Relaxed structures: Fm-3m Ag(111) on P-3m1 Sc2C(0001)

4 cells of Ag(111) on 3 of Sc2C(0001), with [1-10] along [1-100]; the film is strained by −0.3% and −0.3% in the plane and +0.4% along its normal. The learned potential PET-MAD placed the film on the substrate, for up to three pairs of terminations. DFT then relaxed up to 6 Å on each side of the interface, with the rest of the substrate held and the rest of the film rigid, and the same atoms of each slab alone.

The interface (Ag20C9Sc18), relaxed in r2SCAN+rVV10:
47
Lattice="0 5.7543 0 -4.9833 -2.8771 0 0 0 40.32" pbc="T T F"
Sc -4.968 0.951 7.403
Sc -1.646 0.951 7.403
Sc -3.307 3.828 7.403
C -3.309 -0.007 8.567
C -4.97 2.87 8.567
C -1.648 2.87 8.567
Sc -4.968 -0.966 9.836
Sc -3.306 1.912 9.836
Sc -1.645 4.789 9.836
Sc -3.322 -1.918 12.858
Sc -1.661 0.959 12.858
Sc 0 3.836 12.858
C -3.322 0 14.092
C 0 0 14.092
C -1.661 2.877 14.092
Sc -1.661 -0.959 15.327
Sc -3.322 1.918 15.327
Sc 0 1.918 15.327
Sc -3.332 -1.886 18.476
Sc -1.666 0.985 18.474
Sc -0.014 3.862 18.476
C -3.331 0.03 19.721
C -0.008 0.029 19.72
C -1.671 2.904 19.723
Sc -1.671 -0.928 20.928
Sc -3.335 1.945 20.905
Sc -0.012 1.947 20.928
Ag -3.306 -0.91 23.448
Ag -0.819 0.528 23.442
Ag -0.803 3.417 23.447
Ag -3.295 1.975 23.639
Ag -4.973 -0.922 25.879
Ag -2.472 0.506 25.915
Ag -2.472 3.41 25.918
Ag 0 4.835 25.913
Ag -4.147 -2.369 28.258
Ag -1.655 -0.931 28.258
Ag -4.147 0.508 28.258
Ag -1.655 1.946 28.258
Ag -3.315 -0.935 30.616
Ag -0.824 0.504 30.616
Ag -3.315 1.942 30.616
Ag -0.824 3.381 30.616
Ag -4.977 -0.932 32.984
Ag -2.485 0.507 32.984
Ag -4.977 1.946 32.984
Ag -2.485 3.384 32.984

The strained slab of Fm-3m Ag(111) alone (Ag20), relaxed in r2SCAN+rVV10:
20
Lattice="0 5.7543 0 -4.9833 -2.8771 0 0 0 23.04" pbc="T T F"
Ag -3.303 -0.906 6.793
Ag -0.81 0.533 6.794
Ag -3.302 1.97 6.795
Ag -0.811 3.406 6.794
Ag -4.97 -0.913 9.166
Ag -2.477 0.524 9.165
Ag -4.969 1.966 9.163
Ag -2.476 3.402 9.166
Ag -4.139 -2.352 11.52
Ag -1.647 -0.914 11.52
Ag -4.139 0.525 11.52
Ag -1.647 1.963 11.52
Ag -3.307 -0.917 13.879
Ag -0.816 0.521 13.879
Ag -3.307 1.96 13.879
Ag -0.816 3.398 13.879
Ag -4.969 -0.914 16.247
Ag -2.477 0.524 16.247
Ag -4.969 1.963 16.247
Ag -2.477 3.401 16.247
